Relaxed structures from a DFT study of these cases:
- interstitial Cl in ZrSi2 (Cmcm)
- off-center Cl on Zr's site in ZrSi2 (Cmcm)
- Cl on Si's site in ZrSi2 (Cmcm)

They can include metastable forms and reference structures, such as a clean host or a free molecule. Learned potentials proposed many of the starting structures, and made any amorphous part.

A periodic cell (ClSi143Zr72), relaxed in r2SCAN:
216
Lattice="-11.0661 0 10.9963 -11.0661 0 -10.9963 0 -14.8708 10.9963" pbc="T T T"
Si -12.91 -0.764 -8.245
Si -9.217 -0.771 -8.247
Si -12.91 -3.715 -6.41
Si -9.223 -3.714 -6.412
Zr -11.064 -1.573 -6.413
Si -11.066 -8.213 -4.581
Zr -12.91 -5.855 -4.587
Zr -9.225 -5.861 -4.58
Si -11.067 -3.723 -4.58
Si -16.598 -0.774 -4.579
Si -12.91 -0.775 -4.579
Si -9.223 -0.774 -4.579
Si -5.538 -0.771 -4.582
Si -11.076 -6.688 -2.746
Si -16.597 -3.719 -2.746
Si -12.91 -3.716 -2.749
Si -9.224 -3.719 -2.746
Si -5.533 -3.713 -2.749
Zr -14.755 -1.578 -2.748
Zr -11.066 -1.578 -2.748
Zr -7.376 -1.577 -2.748
Zr -11.006 -13.281 -0.916
Cl -12.91 -11.144 -0.916
Si -9.238 -11.149 -0.916
Si -14.743 -8.222 -0.916
Si -11.078 -8.222 -0.916
Si -7.367 -8.193 -0.916
Zr -16.599 -5.86 -0.916
Zr -12.91 -5.861 -0.916
Zr -9.222 -5.86 -0.916
Zr -5.527 -5.856 -0.916
Si -14.755 -3.725 -0.916
Si -11.066 -3.725 -0.916
Si -7.378 -3.726 -0.916
Si -3.689 -3.715 -0.916
Si -20.282 -0.761 -0.916
Si -16.599 -0.767 -0.916
Si -12.91 -0.77 -0.916
Si -9.222 -0.767 -0.916
Si -5.539 -0.761 -0.916
Si -1.844 -0.751 -0.916
Zr -9.201 -8.999 0.919
Si -14.745 -6.688 0.914
Si -11.076 -6.688 0.914
Si -7.373 -6.663 0.92
Si -20.288 -3.713 0.917
Si -16.597 -3.719 0.913
Si -12.91 -3.716 0.916
Si -9.224 -3.719 0.913
Si -5.533 -3.713 0.917
Si -1.844 -3.705 0.917
Zr -18.445 -1.577 0.915
Zr -14.755 -1.578 0.915
Zr -11.066 -1.578 0.915
Zr -7.376 -1.577 0.915
Zr -3.689 -1.565 0.915
Zr -12.91 -9.04 0.953
Si -10.906 -11.154 1.055
Si -12.91 -11.174 2.73
Si -18.448 -8.198 2.75
Si -14.755 -8.213 2.748
Si -11.066 -8.213 2.748
Si -7.373 -8.198 2.75
Zr -16.595 -5.861 2.748
Zr -9.225 -5.861 2.748
Zr -1.844 -5.857 2.749
Si -18.443 -3.724 2.75
Si -14.754 -3.723 2.747
Si -11.067 -3.723 2.747
Si -7.378 -3.724 2.75
Si -3.688 -3.717 2.748
Si -0.001 -3.717 2.748
Si -16.598 -0.774 2.746
Si -12.91 -0.775 2.746
Si -9.223 -0.774 2.746
Si -5.538 -0.771 2.75
Zr -14.762 -13.309 2.765
Zr -11.059 -13.309 2.765
Zr -7.367 -13.302 2.753
Si -9.193 -11.156 2.774
Si -3.684 -8.201 2.75
Zr -20.291 -5.857 2.75
Zr -12.91 -5.855 2.754
Zr -5.529 -5.857 2.75
Si -12.91 -14.108 4.588
Si -9.219 -14.108 4.584
Si -14.758 -11.151 4.596
Si -11.062 -11.151 4.596
Si -18.443 -11.148 4.582
Si -7.377 -11.148 4.582
Zr -16.602 -9.006 4.59
Zr -12.91 -9.015 4.577
Zr -9.219 -9.006 4.59
Zr -5.536 -9.006 4.574
Si -18.443 -6.662 4.582
Si -14.753 -6.669 4.58
Si -11.068 -6.669 4.58
Si -7.377 -6.662 4.582
Si -3.687 -6.669 4.583
Si -16.598 -3.714 4.579
Si -12.91 -3.715 4.578
Si -9.223 -3.714 4.579
Si -5.532 -3.714 4.584
Zr -18.443 -1.578 4.582
Zr -14.757 -1.573 4.581
Zr -11.064 -1.573 4.581
Zr -7.377 -1.578 4.582
Zr -3.691 -1.573 4.583
Zr -18.433 -13.302 6.411
Zr -14.755 -13.302 6.419
Zr -11.066 -13.302 6.419
Zr -7.388 -13.302 6.411
Zr -3.696 -13.309 6.398
Si -16.595 -11.157 6.418
Si -12.91 -11.161 6.419
Si -9.226 -11.157 6.418
Si -5.562 -11.156 6.389
Si -1.844 -11.174 6.434
Si -18.439 -8.198 6.414
Si -14.75 -8.201 6.413
Si -11.071 -8.201 6.413
Si -7.382 -8.198 6.414
Si -3.689 -8.213 6.416
Zr -16.595 -5.857 6.413
Zr -12.91 -5.857 6.415
Zr -9.225 -5.857 6.413
Zr -5.529 -5.861 6.416
Si -18.444 -3.724 6.414
Si -14.754 -3.717 6.416
Si -11.067 -3.717 6.416
Si -7.377 -3.724 6.414
Si -3.688 -3.723 6.416
Si -12.91 -0.764 6.412
Si -9.217 -0.771 6.414
Si -21.972 -11.154 8.108
Si -3.848 -11.154 8.108
Si -16.599 -14.106 8.249
Si -12.91 -14.107 8.249
Si -9.222 -14.106 8.249
Si -5.538 -14.103 8.247
Si -18.419 -11.148 8.242
Si -7.402 -11.148 8.242
Zr -20.267 -8.999 8.244
Zr -16.592 -9.004 8.247
Zr -12.91 -9.008 8.247
Zr -9.229 -9.004 8.247
Zr -5.554 -8.999 8.244
Zr -1.844 -9.04 8.21
Si -18.439 -6.663 8.244
Si -14.752 -6.665 8.247
Si -11.069 -6.665 8.247
Si -7.382 -6.663 8.244
Si -3.679 -6.688 8.25
Si -12.91 -3.705 8.247
Si -9.222 -3.713 8.247
Zr -14.755 -1.565 8.248
Zr -11.066 -1.565 8.248
Zr -7.379 -1.577 8.248
Si -14.749 -11.149 8.25
Si -11.072 -11.149 8.25
Zr -18.442 -13.289 10.08
Zr -14.755 -13.298 10.08
Zr -11.066 -13.298 10.08
Zr -7.379 -13.289 10.08
Zr -3.749 -13.281 10.08
Si -16.59 -11.154 10.08
Si -12.91 -11.158 10.08
Si -9.231 -11.154 10.08
Si -5.517 -11.149 10.08
Si -14.75 -8.197 10.08
Si -11.071 -8.197 10.08
Si -7.387 -8.193 10.08
Zr -12.91 -5.853 10.08
Zr -9.228 -5.856 10.08
Si -11.066 -3.715 10.08
Si -7.377 -3.726 10.08
Si -20.283 -14.103 11.913
Si -16.599 -14.106 11.911
Si -12.91 -14.107 11.911
Si -9.222 -14.106 11.911
Si -5.538 -14.103 11.913
Si -1.844 -14.09 11.908
Si -18.419 -11.148 11.918
Si -14.749 -11.149 11.91
Si -11.072 -11.149 11.91
Si -7.402 -11.148 11.918
Zr -16.592 -9.004 11.913
Zr -12.91 -9.008 11.913
Zr -9.229 -9.004 11.913
Zr -5.554 -8.999 11.916
Si -14.752 -6.665 11.913
Si -11.069 -6.665 11.913
Si -7.382 -6.663 11.916
Zr -11.066 -1.565 11.912
Si -3.848 -11.154 12.052
Zr -14.755 -13.302 13.741
Zr -11.066 -13.302 13.741
Zr -7.388 -13.302 13.749
Si -16.595 -11.157 13.742
Si -12.91 -11.161 13.741
Si -9.226 -11.157 13.742
Si -11.071 -8.201 13.747
Si -5.562 -11.156 13.771
Si -16.601 -14.108 15.576
Si -12.91 -14.108 15.572
Si -9.219 -14.108 15.576
Si -5.535 -14.108 15.581
Si -14.758 -11.151 15.564
Si -11.062 -11.151 15.564
Zr -12.91 -9.015 15.583
Zr -9.219 -9.006 15.57
Si -11.068 -6.669 15.58
Zr -11.059 -13.309 17.395
Si -9.193 -11.156 17.386
Si -12.91 -14.09 19.248
Si -9.217 -14.103 19.243
